Relaxed structures from a DFT study of MoF adsorbed on Mo(111)

They can include metastable forms and reference structures, such as a clean host or a free molecule. Learned potentials proposed many of the starting structures, and made any amorphous part.

A slab (FMo85), relaxed in rev-vdW-DF2 with the first 42 atoms held:
86
Lattice="11.7814 0 0 -5.8907 10.203 0 0 0 25" pbc="T T F"
Mo 9.257 0.486 6
Mo 1.683 1.943 6
Mo 5.891 3.401 6
Mo -1.683 4.859 6
Mo 2.525 6.316 6
Mo 6.732 7.774 6
Mo -0.841 9.231 6
Mo 6.732 0.972 6.909
Mo -0.841 2.429 6.909
Mo 3.366 3.887 6.909
Mo 7.574 5.344 6.909
Mo 0 6.802 6.909
Mo 4.208 8.26 6.909
Mo -3.366 9.717 6.909
Mo 0 0 7.818
Mo 4.208 1.458 7.818
Mo 8.415 2.915 7.818
Mo 0.842 4.373 7.818
Mo 5.049 5.83 7.818
Mo -2.525 7.288 7.818
Mo 1.683 8.745 7.818
Mo 9.257 0.486 8.727
Mo 1.683 1.943 8.727
Mo 5.891 3.401 8.727
Mo -1.683 4.859 8.727
Mo 2.525 6.316 8.727
Mo 6.732 7.774 8.727
Mo -0.841 9.231 8.727
Mo 6.732 0.972 9.636
Mo -0.841 2.429 9.636
Mo 3.366 3.887 9.636
Mo 7.574 5.344 9.636
Mo 0 6.802 9.636
Mo 4.208 8.26 9.636
Mo -3.366 9.717 9.636
Mo 0 0 10.545
Mo 4.208 1.458 10.545
Mo 8.415 2.915 10.545
Mo 0.842 4.373 10.545
Mo 5.049 5.83 10.545
Mo -2.525 7.288 10.545
Mo 1.683 8.745 10.545
Mo -0.839 9.238 11.435
Mo 9.255 0.483 11.466
Mo 1.689 1.944 11.469
Mo 5.892 3.4 11.468
Mo -1.681 4.856 11.464
Mo 2.523 6.319 11.472
Mo 6.724 7.775 11.468
Mo 6.737 0.975 12.389
Mo -0.843 2.427 12.4
Mo 3.367 3.885 12.407
Mo 7.567 5.339 12.396
Mo 0 6.791 12.396
Mo 4.209 8.255 12.407
Mo -3.377 9.707 12.393
Mo 0.004 0.005 13.294
Mo 4.214 1.443 13.309
Mo 8.412 2.911 13.294
Mo 0.83 4.376 13.292
Mo 5.049 5.826 13.294
Mo -2.537 7.278 13.268
Mo 1.667 8.752 13.31
Mo -0.86 9.209 14.176
Mo 9.271 0.474 14.281
Mo 1.69 1.962 14.28
Mo 5.874 3.407 14.289
Mo -1.711 4.877 14.278
Mo 2.533 6.31 14.283
Mo 6.729 7.761 14.288
Mo -0.847 2.437 15.017
Mo 3.355 3.894 15.033
Mo 7.575 5.346 15.034
Mo -0.007 6.776 15.045
Mo 4.218 8.255 15.03
Mo -3.396 9.711 15.041
Mo 6.761 0.997 15.054
Mo 5.043 5.832 15.748
Mo 0.003 0.022 15.756
Mo 4.246 1.396 15.811
Mo 8.422 2.912 15.764
Mo 0.83 4.372 15.755
Mo 1.623 8.783 15.809
Mo -2.567 7.253 15.869
Mo -0.86 9.219 16.622
F -1.991 7.925 17.819

A slab (FMo85), relaxed in rev-vdW-DF2 with the first 42 atoms held:
86
Lattice="11.7814 0 0 -5.8907 10.203 0 0 0 25" pbc="T T F"
Mo 9.257 0.486 6
Mo 1.683 1.943 6
Mo 5.891 3.401 6
Mo -1.683 4.859 6
Mo 2.525 6.316 6
Mo 6.732 7.774 6
Mo -0.841 9.231 6
Mo 6.732 0.972 6.909
Mo -0.841 2.429 6.909
Mo 3.366 3.887 6.909
Mo 7.574 5.344 6.909
Mo 0 6.802 6.909
Mo 4.208 8.26 6.909
Mo -3.366 9.717 6.909
Mo 0 0 7.818
Mo 4.208 1.458 7.818
Mo 8.415 2.915 7.818
Mo 0.842 4.373 7.818
Mo 5.049 5.83 7.818
Mo -2.525 7.288 7.818
Mo 1.683 8.745 7.818
Mo 9.257 0.486 8.727
Mo 1.683 1.943 8.727
Mo 5.891 3.401 8.727
Mo -1.683 4.859 8.727
Mo 2.525 6.316 8.727
Mo 6.732 7.774 8.727
Mo -0.841 9.231 8.727
Mo 6.732 0.972 9.636
Mo -0.841 2.429 9.636
Mo 3.366 3.887 9.636
Mo 7.574 5.344 9.636
Mo 0 6.802 9.636
Mo 4.208 8.26 9.636
Mo -3.366 9.717 9.636
Mo 0 0 10.545
Mo 4.208 1.458 10.545
Mo 8.415 2.915 10.545
Mo 0.842 4.373 10.545
Mo 5.049 5.83 10.545
Mo -2.525 7.288 10.545
Mo 1.683 8.745 10.545
Mo 9.257 0.486 11.473
Mo 1.681 1.944 11.471
Mo 5.889 3.402 11.452
Mo -1.683 4.857 11.467
Mo 2.526 6.319 11.469
Mo 6.734 7.775 11.471
Mo -0.843 9.232 11.468
Mo 6.741 0.951 12.385
Mo -0.841 2.425 12.41
Mo 3.346 3.885 12.383
Mo 7.585 5.354 12.385
Mo 0 6.798 12.401
Mo 4.208 8.256 12.41
Mo -3.369 9.715 12.409
Mo 11.776 0 13.292
Mo 4.209 1.461 13.294
Mo 8.404 2.915 13.296
Mo 0.845 4.378 13.296
Mo 5.05 5.821 13.296
Mo -2.529 7.279 13.294
Mo 1.67 8.746 13.295
Mo 5.886 3.396 14.103
Mo 9.264 0.474 14.298
Mo 1.66 1.937 14.295
Mo -1.673 4.845 14.287
Mo 2.528 6.332 14.292
Mo 6.726 7.789 14.296
Mo -0.865 9.226 14.288
Mo -0.837 2.429 15.035
Mo 3.363 3.886 15.046
Mo 7.573 5.339 15.047
Mo -0.007 6.8 15.024
Mo 4.197 8.266 15.035
Mo -3.377 9.708 15.032
Mo 6.724 0.967 15.051
Mo 11.775 -0.001 15.748
Mo 4.24 1.504 15.799
Mo 8.347 2.928 15.799
Mo 0.84 4.387 15.762
Mo 5.066 5.768 15.796
Mo -2.524 7.28 15.761
Mo 1.664 8.738 15.761
Mo 5.889 3.396 16.736
F 5.92 3.387 18.625
